Relaxed point defects in Ba2TiO4 (P21/c)

Each is one defect in a periodic cell, named by the atoms that it adds and removes. Nearby atoms may have rearranged, and its site needn't be the most stable one. Unless it was free, the lattice is the bulk crystal's, which may come from another functional.

Ti in place of one O atom (Ba16O31Ti9, charge +6), loosely relaxed in r2SCAN:
56
Lattice="6.1478 -7.6818 -0.009 6.1478 7.6818 -0.009 0.6909 0 10.5354" pbc="T T T"
Ba 7.254 -0.808 0.253
Ti 7.153 -5.329 0.535
O 4.512 -1.403 0.721
Ba 1.669 -1.168 0.794
O 7.735 3.919 0.817
Ti 7.877 2.132 0.869
O 9.665 -1.914 1.029
O 6.174 -6.538 1.306
O 6.231 1.396 1.3
O 8.455 -4.655 1.792
O 9.201 1.686 2.003
Ba 5.4 3.709 2.149
Ti 8.65 -2.903 2.175
Ba 4.636 -3.941 2.318
O 7.057 -2.162 2.731
Ba 4.753 -0.048 3.203
Ba 10.852 -0.028 3.181
O 6.589 5.653 3.316
O 9.414 -2.608 3.802
O 3.431 -2.425 3.899
Ti 1.865 -1.645 4.408
Ti 7.85 -1.646 4.436
O 2.217 0.109 4.404
O 5.351 2.372 4.395
O 5.272 -5.31 4.468
Ba 7.977 -5.145 4.641
O 8.097 0.056 4.589
Ba 8.11 2.675 4.633
O 7.456 -2.492 5.922
O 4.915 -0.155 5.94
O 10.85 -0.135 5.961
Ti 5.102 1.628 6.054
Ti 11.193 1.632 6.112
Ba 5.103 5.029 6.126
O 7.715 5.35 6.091
Ba 4.768 -2.664 6.353
O 3.578 2.329 6.772
O 9.731 2.422 6.851
O 6.545 -5.696 7.129
O 6.521 2.068 7.108
Ba 8.295 0.048 7.286
Ba 2.189 -0.044 7.408
Ba 8.221 -3.804 8.141
Ba 7.964 3.814 8.508
O 9.87 -1.723 8.67
O 6.533 -1.559 8.754
O 3.817 -2.223 8.903
Ba 11.395 1.165 9.41
Ba 5.189 1.264 9.467
O 6.53 6.426 9.456
O 8.827 1.43 9.721
O 5.422 3.758 9.735
Ti 5.363 -2.42 9.784
O 2.541 1.5 9.778
Ti 5.031 5.479 9.809
O 6.566 -4.042 10.343

Ti in place of one O atom (Ba16O31Ti9, charge -2, atomic moments summing to 1.5 μB), loosely relaxed in r2SCAN:
56
Lattice="6.1478 -7.6818 -0.009 6.1478 7.6818 -0.009 0.6909 0 10.5354" pbc="T T T"
Ba 7.357 -0.823 0.221
O 7.423 -3.553 0.568
O 7.585 4.024 0.628
O 4.484 -1.419 0.755
O 9.942 -1.721 0.939
Ba 1.623 -1.078 0.866
Ti 7.905 2.273 0.856
Ti 7.834 -5.485 1.072
O 6.32 1.403 1.282
O 6.269 -6.349 1.55
O 3.135 1.193 1.606
Ti 8.492 -2.933 2.043
O 9.267 1.938 2.013
Ba 5.052 -3.796 2.155
Ba 5.176 3.665 2.171
Ba 10.682 -0.051 3.129
Ba 4.816 -0.013 3.209
O 6.537 5.73 3.273
O 9.513 -2.624 3.772
O 3.339 -2.467 3.886
Ti 7.855 -1.706 4.332
Ti 1.776 -1.686 4.446
O 5.234 -5.302 4.509
Ba 8.143 2.654 4.489
O 7.932 0.121 4.57
O 5.394 2.413 4.559
Ba 8.032 -5.063 4.657
O 2.074 0.055 4.668
O 10.799 -0.122 5.934
O 7.671 -2.564 6.003
O 4.715 -0.098 6.101
Ti 11.138 1.645 6.131
Ba 4.802 4.996 6.065
O 7.517 5.235 6.07
Ba 5.003 -2.656 6.169
Ti 5.11 1.652 6.207
O 9.642 2.481 6.745
O 3.66 2.508 6.903
O 6.456 -5.707 7.185
Ba 8.289 -0.032 7.232
O 6.549 1.968 7.264
Ba 2.12 0.006 7.424
Ba 8.016 -3.855 8.464
Ba 8.034 3.857 8.465
O 9.848 -1.803 8.609
O 6.458 -1.383 8.692
O 3.521 -1.687 8.844
O 6.563 6.458 9.332
Ti 5.099 -2.151 9.627
O 5.405 -3.91 9.674
Ba 5.062 1.254 9.712
O 2.435 1.601 9.746
O 5.533 3.761 9.712
Ba 11.637 1.264 9.789
O 8.973 1.508 9.753
Ti 5.068 5.493 9.778

Ti in place of one O atom (Ba16O31Ti9, charge -4, atomic moments summing to 1.6 μB), loosely relaxed in r2SCAN:
56
Lattice="6.1478 -7.6818 -0.009 6.1478 7.6818 -0.009 0.6909 0 10.5354" pbc="T T T"
Ba 7.369 -0.811 0.199
O 7.36 -3.53 0.558
O 7.594 4.053 0.608
O 4.48 -1.421 0.741
O 9.995 -1.731 0.934
Ba 1.614 -1.055 0.876
Ti 7.879 2.303 0.966
Ti 7.832 -5.449 1.06
O 6.21 1.361 1.145
O 6.25 -6.316 1.558
O 3.093 1.176 1.649
Ti 8.478 -2.904 2.055
O 9.314 1.958 2.057
Ba 5.168 3.634 2.149
Ba 5.073 -3.766 2.166
Ba 10.662 -0.086 3.121
Ba 4.892 -0.012 3.176
O 6.532 5.746 3.26
O 9.552 -2.717 3.791
O 3.333 -2.424 3.879
Ti 7.839 -1.673 4.252
O 5.265 -5.252 4.543
Ti 1.755 -1.681 4.455
Ba 8.111 2.682 4.495
O 7.809 0.155 4.586
O 5.343 2.407 4.574
Ba 8.099 -5.047 4.675
O 1.996 0.06 4.724
O 10.787 -0.119 5.887
O 7.853 -2.6 6.014
Ba 4.721 4.964 6.039
Ba 5.156 -2.625 6.129
O 4.67 -0.113 6.111
Ti 11.166 1.637 6.136
O 7.505 5.202 6.064
Ti 5.117 1.624 6.221
O 9.676 2.452 6.769
O 3.694 2.479 6.964
O 6.46 -5.729 7.227
Ba 8.305 -0.064 7.201
O 6.575 1.925 7.26
Ba 2.121 0.016 7.421
Ba 8.028 -3.865 8.459
Ba 8.086 3.793 8.497
O 9.851 -1.801 8.619
O 6.422 -1.392 8.631
O 3.481 -1.656 8.894
O 6.563 6.506 9.325
O 5.358 -3.914 9.624
Ti 5.084 -2.149 9.609
O 5.573 3.774 9.647
Ba 5.072 1.265 9.712
O 2.441 1.599 9.745
Ba 11.582 1.268 9.823
O 8.972 1.479 9.811
Ti 5.095 5.498 9.762

Ti in place of one O atom (Ba16O31Ti9, charge +3, atomic moments summing to 0.9 μB), loosely relaxed in r2SCAN:
56
Lattice="6.1478 -7.6818 -0.009 6.1478 7.6818 -0.009 0.6909 0 10.5354" pbc="T T T"
Ba 7.237 -0.932 0.376
O 7.307 -3.643 0.693
O 7.697 3.92 0.722
O 4.383 -1.313 0.765
Ba 1.579 -1.169 0.769
Ti 7.894 2.136 0.826
Ti 7.659 -5.48 0.861
O 9.812 -1.88 1.033
O 6.224 -6.369 1.435
O 6.312 1.393 1.413
O 9.288 1.76 1.907
Ti 8.716 -3.133 1.975
Ba 4.786 -3.856 2.077
O 2.896 2.572 2.106
Ba 5.436 3.732 2.225
Ba 10.799 -0.032 3.151
Ba 4.674 0.078 3.215
O 6.625 5.752 3.244
O 9.481 -2.619 3.774
O 3.431 -2.433 3.862
Ti 7.962 -1.757 4.391
Ti 1.863 -1.662 4.408
O 8.058 0.007 4.423
O 5.224 -5.298 4.479
O 2.197 0.092 4.526
O 5.443 2.428 4.514
Ba 8.186 2.61 4.537
Ba 7.978 -5.102 4.723
O 7.469 -2.548 5.925
O 10.816 -0.138 5.94
O 4.822 -0.095 5.973
Ti 11.151 1.632 6.111
Ti 5.1 1.672 6.147
O 7.66 5.286 6.056
Ba 4.997 5.008 6.183
Ba 4.811 -2.644 6.267
O 9.661 2.429 6.789
O 3.59 2.456 6.836
O 6.488 -5.706 7.141
O 6.525 2.025 7.218
Ba 8.265 -0.019 7.259
Ba 2.156 -0.012 7.414
Ba 7.976 -3.837 8.387
Ba 8.045 3.833 8.483
O 9.83 -1.844 8.641
O 3.56 -1.763 8.757
O 6.504 -1.407 8.769
O 6.501 6.463 9.412
Ba 11.423 1.248 9.589
Ba 5.291 1.267 9.563
Ti 5.093 -2.142 9.651
O 8.778 1.373 9.704
O 5.413 -3.903 9.773
O 5.536 3.775 9.777
Ti 5.028 5.476 9.809
O 2.68 1.429 9.85

Ti in place of one O atom (Ba16O31Ti9, charge +1, atomic moments summing to 2.2 μB), loosely relaxed in r2SCAN:
56
Lattice="6.1478 -7.6818 -0.009 6.1478 7.6818 -0.009 0.6909 0 10.5354" pbc="T T T"
Ba 7.282 -0.929 0.4
O 7.343 -3.643 0.602
O 4.355 -1.302 0.747
O 7.626 3.949 0.688
Ba 1.549 -1.148 0.788
Ti 7.873 2.176 0.838
Ti 7.696 -5.467 0.874
O 9.847 -1.801 0.98
O 6.215 -6.342 1.425
O 6.295 1.399 1.401
O 9.272 1.835 1.927
Ti 8.696 -3.152 2.009
Ba 4.887 -3.809 2.118
O 2.942 2.466 2.127
Ba 5.362 3.721 2.248
Ba 10.729 -0.05 3.136
Ba 4.683 0.038 3.237
O 6.574 5.78 3.228
O 9.512 -2.731 3.812
O 3.344 -2.483 3.847
Ti 7.905 -1.743 4.313
Ti 1.805 -1.671 4.411
O 5.224 -5.296 4.486
O 8.155 0.032 4.47
O 5.474 2.392 4.547
Ba 8.19 2.611 4.527
O 2.181 0.071 4.56
Ba 8.004 -5.068 4.676
O 7.569 -2.56 5.944
O 4.765 -0.096 6.033
O 10.872 -0.127 5.953
O 7.577 5.266 6.047
Ti 11.173 1.64 6.122
Ba 4.873 5.002 6.095
Ba 4.917 -2.637 6.175
Ti 5.109 1.658 6.185
O 9.672 2.437 6.783
O 3.615 2.481 6.849
O 6.495 -5.688 7.171
Ba 8.295 -0.051 7.217
O 6.533 1.962 7.271
Ba 2.145 -0.003 7.394
Ba 7.998 -3.835 8.389
Ba 8.025 3.831 8.455
O 9.831 -1.829 8.626
O 3.547 -1.766 8.747
O 6.493 -1.402 8.759
O 6.522 6.471 9.385
Ti 5.081 -2.143 9.637
Ba 11.441 1.245 9.629
Ba 5.292 1.279 9.615
O 8.798 1.399 9.729
O 5.389 -3.903 9.775
O 5.529 3.775 9.783
Ti 5.036 5.488 9.797
O 2.699 1.389 9.865

Ti in place of one O atom (Ba16O31Ti9, charge +5, atomic moments summing to 0.8 μB), loosely relaxed in r2SCAN:
56
Lattice="6.1478 -7.6818 -0.009 6.1478 7.6818 -0.009 0.6909 0 10.5354" pbc="T T T"
Ba 7.263 -0.835 0.307
Ti 7.122 -5.333 0.514
O 4.48 -1.403 0.728
Ba 1.658 -1.162 0.807
O 7.668 3.93 0.777
Ti 7.862 2.15 0.865
O 9.755 -1.848 1.014
O 6.141 -6.549 1.29
O 6.231 1.398 1.329
O 8.401 -4.67 1.752
O 9.201 1.751 2.003
Ti 8.651 -2.892 2.088
Ba 5.36 3.724 2.187
Ba 4.711 -3.906 2.336
O 6.99 -2.134 2.774
Ba 4.876 -0.111 3.247
Ba 10.809 -0.042 3.178
O 6.599 5.675 3.31
O 9.468 -2.583 3.806
O 3.43 -2.455 3.925
Ti 7.896 -1.683 4.406
Ti 1.869 -1.648 4.416
O 2.256 0.1 4.426
O 5.385 2.332 4.41
O 5.296 -5.331 4.464
Ba 8.004 -5.129 4.616
O 8.066 0.056 4.57
Ba 8.133 2.647 4.616
O 7.463 -2.539 5.911
O 4.849 -0.146 6.043
O 10.87 -0.133 5.973
Ti 5.102 1.63 6.083
Ti 11.207 1.632 6.114
Ba 5.061 5.029 6.078
O 7.692 5.352 6.094
Ba 4.824 -2.678 6.337
O 3.586 2.378 6.754
O 9.738 2.427 6.846
O 6.546 -5.7 7.143
O 6.515 2.058 7.147
Ba 8.276 0.038 7.255
Ba 2.199 -0.031 7.403
Ba 8.215 -3.802 8.131
Ba 7.946 3.818 8.496
O 9.867 -1.709 8.666
O 6.541 -1.553 8.778
O 3.817 -2.244 8.884
Ba 11.371 1.161 9.41
O 6.555 6.426 9.425
Ba 5.202 1.252 9.511
O 8.811 1.436 9.724
O 5.41 3.763 9.729
Ti 5.353 -2.419 9.789
O 2.536 1.486 9.769
Ti 5.043 5.497 9.801
O 6.501 -4.056 10.309

Ti in place of one O atom (Ba16O31Ti9, charge -1, atomic moments summing to 0.8 μB), loosely relaxed in r2SCAN:
56
Lattice="6.1478 -7.6818 -0.009 6.1478 7.6818 -0.009 0.6909 0 10.5354" pbc="T T T"
Ba 7.294 -0.821 0.219
O 7.425 -3.531 0.567
O 7.599 3.998 0.706
O 4.483 -1.39 0.754
Ti 7.977 2.248 0.845
Ba 1.646 -1.081 0.883
O 9.919 -1.752 0.959
Ti 7.863 -5.441 1.069
O 6.451 1.42 1.437
O 6.35 -6.354 1.592
O 3.244 1.343 1.575
Ti 8.493 -2.868 2.036
O 9.358 1.899 1.969
Ba 5.166 3.632 2.123
Ba 5.054 -3.797 2.158
Ba 10.775 -0.047 3.148
Ba 4.803 -0.026 3.222
O 6.539 5.625 3.294
O 9.511 -2.559 3.736
O 3.354 -2.488 3.887
Ti 7.837 -1.726 4.347
Ti 1.784 -1.72 4.442
Ba 8.13 2.628 4.443
O 5.253 -5.309 4.513
O 7.856 0.1 4.54
O 5.364 2.427 4.537
Ba 8.02 -5.085 4.641
O 2.055 0.036 4.577
O 10.78 -0.116 5.924
O 7.646 -2.57 5.999
Ba 4.814 4.999 6.048
O 4.679 -0.088 6.093
Ti 11.121 1.651 6.135
O 7.539 5.254 6.092
Ba 4.961 -2.657 6.183
Ti 5.09 1.662 6.189
O 9.605 2.489 6.708
O 3.641 2.507 6.895
O 6.43 -5.709 7.202
Ba 8.279 -0.027 7.223
O 6.526 1.979 7.251
Ba 2.098 -0.003 7.403
Ba 7.997 -3.849 8.455
Ba 8.024 3.856 8.476
O 9.852 -1.812 8.609
O 6.441 -1.38 8.692
O 3.503 -1.677 8.863
O 6.555 6.445 9.37
Ti 5.084 -2.146 9.633
Ba 5.028 1.252 9.643
O 5.38 -3.906 9.699
O 8.963 1.489 9.735
Ba 11.668 1.261 9.813
O 2.427 1.61 9.757
O 5.523 3.755 9.761
Ti 5.054 5.487 9.785

Ti in place of one O atom (Ba16O31Ti9, charge -3, atomic moments summing to 2.2 μB), loosely relaxed in r2SCAN:
56
Lattice="6.1478 -7.6818 -0.009 6.1478 7.6818 -0.009 0.6909 0 10.5354" pbc="T T T"
Ba 7.338 -0.844 0.219
O 7.376 -3.544 0.556
O 7.561 4.014 0.643
O 4.481 -1.418 0.746
Ba 1.614 -1.065 0.874
Ti 7.893 2.26 0.865
O 9.961 -1.742 0.953
Ti 7.83 -5.45 1.055
O 6.307 1.397 1.288
O 6.264 -6.329 1.546
O 3.132 1.211 1.609
O 9.263 1.947 2.019
Ti 8.469 -2.9 2.066
Ba 5.057 -3.777 2.162
Ba 5.154 3.655 2.185
Ba 10.658 -0.072 3.143
Ba 4.811 -0.043 3.208
O 6.528 5.729 3.271
O 9.546 -2.706 3.81
O 3.315 -2.464 3.87
Ti 7.846 -1.685 4.268
O 5.226 -5.291 4.51
Ti 1.76 -1.683 4.451
O 7.986 0.142 4.545
Ba 8.137 2.677 4.493
O 5.387 2.383 4.561
Ba 8.061 -5.042 4.678
O 2.062 0.058 4.668
O 10.833 -0.118 5.941
O 7.811 -2.577 6.01
Ba 5.128 -2.628 6.145
O 4.687 -0.106 6.118
Ti 11.146 1.652 6.132
Ba 4.742 4.98 6.052
O 7.515 5.226 6.073
Ti 5.118 1.634 6.22
O 9.636 2.468 6.737
O 3.686 2.495 6.937
O 6.458 -5.682 7.191
Ba 8.309 -0.052 7.204
O 6.569 1.939 7.266
Ba 2.112 0.027 7.406
Ba 8.027 -3.855 8.455
Ba 8.05 3.843 8.464
O 9.843 -1.792 8.642
O 6.421 -1.384 8.644
O 3.478 -1.646 8.897
O 6.562 6.473 9.342
O 5.352 -3.916 9.635
Ti 5.08 -2.148 9.611
Ba 5.061 1.255 9.707
O 2.435 1.598 9.736
O 5.546 3.758 9.684
Ba 11.63 1.259 9.794
O 8.975 1.511 9.765
Ti 5.079 5.488 9.785

Ti in place of one O atom (Ba16O31Ti9, charge -5, atomic moments summing to 0.6 μB), loosely relaxed in r2SCAN:
56
Lattice="6.1478 -7.6818 -0.009 6.1478 7.6818 -0.009 0.6909 0 10.5354" pbc="T T T"
Ba 7.357 -0.832 0.211
O 7.303 -3.535 0.549
O 7.609 4.045 0.602
O 4.516 -1.424 0.746
O 10.043 -1.661 0.902
Ba 1.593 -1.045 0.869
Ti 7.892 2.3 0.974
Ti 7.859 -5.453 1.096
O 6.214 1.371 1.152
O 6.25 -6.32 1.594
O 3.05 1.068 1.667
Ti 8.553 -2.944 1.948
O 9.323 1.981 2.076
Ba 5.104 -3.731 2.203
Ba 5.198 3.638 2.161
Ba 10.64 -0.083 3.116
Ba 4.917 -0.001 3.202
O 6.512 5.758 3.27
O 9.548 -2.7 3.733
O 3.305 -2.425 3.9
Ti 7.817 -1.706 4.231
Ti 1.734 -1.675 4.468
Ba 8.113 2.669 4.5
O 5.286 -5.239 4.561
Ba 8.122 -5.04 4.596
O 7.748 0.13 4.578
O 5.34 2.427 4.594
O 1.963 0.065 4.759
O 10.792 -0.125 5.874
O 7.866 -2.592 5.986
Ba 4.706 4.958 6.007
Ba 5.147 -2.611 6.111
O 4.65 -0.097 6.117
Ti 11.173 1.63 6.141
O 7.486 5.185 6.067
Ti 5.115 1.634 6.242
O 9.658 2.419 6.748
O 3.696 2.507 6.981
Ba 8.308 -0.085 7.205
O 6.444 -5.738 7.262
O 6.591 1.911 7.261
Ba 2.114 0.027 7.446
Ba 8.011 -3.874 8.479
Ba 8.141 3.793 8.485
O 9.843 -1.84 8.594
O 6.417 -1.396 8.615
O 3.464 -1.614 8.946
O 6.543 6.53 9.288
O 5.315 -3.911 9.617
Ti 5.081 -2.139 9.61
O 5.683 3.795 9.564
Ti 5.099 5.483 9.731
Ba 5.058 1.317 9.757
O 8.987 1.468 9.824
O 2.408 1.572 9.751
Ba 11.607 1.269 9.886

Ti in place of one Ba atom (Ba15O32Ti9, charge +2), loosely relaxed in r2SCAN:
56
Lattice="6.1478 -7.6818 -0.009 6.1478 7.6818 -0.009 0.6909 0 10.5354" pbc="T T T"
O 3.913 -1.319 0.352
O 7.505 -3.762 0.661
Ba 7.736 -1.176 0.66
O 7.631 3.95 0.665
O 10.435 -1.433 0.806
Ti 7.794 -5.517 0.869
Ba 1.35 -1.167 0.898
Ti 7.827 2.181 0.873
O 6.248 1.444 1.448
O 6.252 -6.283 1.502
O 9.217 1.816 2.008
O 3.062 1.856 1.996
Ba 4.939 -3.858 2.071
Ba 4.898 3.841 2.15
O 6.541 -1.842 2.933
Ba 4.688 0.101 3.061
Ba 10.779 -0.007 3.214
O 6.824 5.487 3.361
O 9.22 -2.587 4.116
Ti 7.645 -1.692 4.342
O 5.298 -5.362 4.424
Ba 7.961 -5.105 4.456
O 5.416 2.417 4.509
Ba 8.152 2.606 4.488
O 3.764 -2.417 4.562
Ti 1.93 -1.728 4.595
O 8.024 0.025 4.615
O 2.152 0.032 4.653
O 6.657 -2.446 5.844
O 4.889 -0.202 5.902
Ti 4.875 -2.006 6.027
O 10.895 -0.065 5.962
Ti 5.094 1.683 6.118
Ti 11.19 1.719 6.121
Ba 4.941 5.063 6.145
O 7.511 5.333 6.166
O 3.561 2.436 6.701
O 9.602 2.365 6.727
O 6.505 -5.709 7.215
O 6.462 2.016 7.227
Ba 2.106 0.038 7.448
Ba 8.393 0.027 7.359
O 4.194 -2.164 7.74
Ba 8.057 -3.896 8.443
Ba 8.16 3.805 8.403
O 9.944 -1.856 8.582
O 6.778 -1.388 9.053
O 6.788 6.304 9.11
Ti 5.216 -2.2 9.415
Ba 11.508 1.211 9.724
Ti 5.241 5.507 9.684
O 5.523 -3.894 9.845
Ba 5.37 1.229 9.77
O 2.63 1.393 9.773
O 8.814 1.386 9.775
O 5.544 3.76 9.877

Ti in place of one Ba atom (Ba15O32Ti9, charge +1, atomic moments summing to 0.9 μB), loosely relaxed in r2SCAN:
56
Lattice="6.1478 -7.6818 -0.009 6.1478 7.6818 -0.009 0.6909 0 10.5354" pbc="T T T"
O 3.912 -1.314 0.388
O 7.493 -3.763 0.66
Ba 7.725 -1.179 0.667
O 7.628 3.947 0.673
O 10.427 -1.429 0.798
Ti 7.787 -5.518 0.871
Ba 1.36 -1.166 0.886
Ti 7.825 2.178 0.878
O 6.24 -6.287 1.487
O 6.249 1.435 1.451
Ba 4.905 -3.825 2.047
O 3.052 1.849 2
O 9.21 1.828 2.021
Ba 4.892 3.837 2.159
O 6.541 -1.858 2.954
Ba 4.691 0.098 3.137
Ba 10.779 -0.004 3.205
O 6.779 5.505 3.342
O 9.265 -2.576 4.061
Ti 7.683 -1.695 4.343
O 5.303 -5.347 4.439
O 3.693 -2.422 4.441
Ba 7.974 -5.085 4.492
O 5.418 2.417 4.51
Ba 8.14 2.622 4.503
Ti 1.909 -1.725 4.568
O 2.103 0.043 4.635
O 8.054 0.034 4.592
O 6.799 -2.449 5.866
O 10.883 -0.078 5.946
Ti 4.911 -2.1 5.951
O 4.851 -0.156 5.958
Ti 5.091 1.671 6.139
Ti 11.194 1.701 6.125
Ba 4.943 5.039 6.134
O 7.511 5.306 6.145
O 9.61 2.348 6.739
O 3.552 2.467 6.708
O 6.511 -5.746 7.219
O 6.479 2.03 7.238
Ba 8.345 0.002 7.348
Ba 2.202 -0.001 7.433
O 4.166 -2.068 7.83
Ba 8.034 -3.883 8.43
Ba 8.206 3.826 8.408
O 9.952 -1.86 8.574
O 6.792 -1.387 9.086
O 6.791 6.305 9.105
Ti 5.195 -2.177 9.413
Ba 11.512 1.208 9.705
Ti 5.244 5.504 9.682
O 5.482 -3.9 9.824
Ba 5.37 1.219 9.77
O 2.628 1.397 9.775
O 8.821 1.377 9.784
O 5.538 3.758 9.899
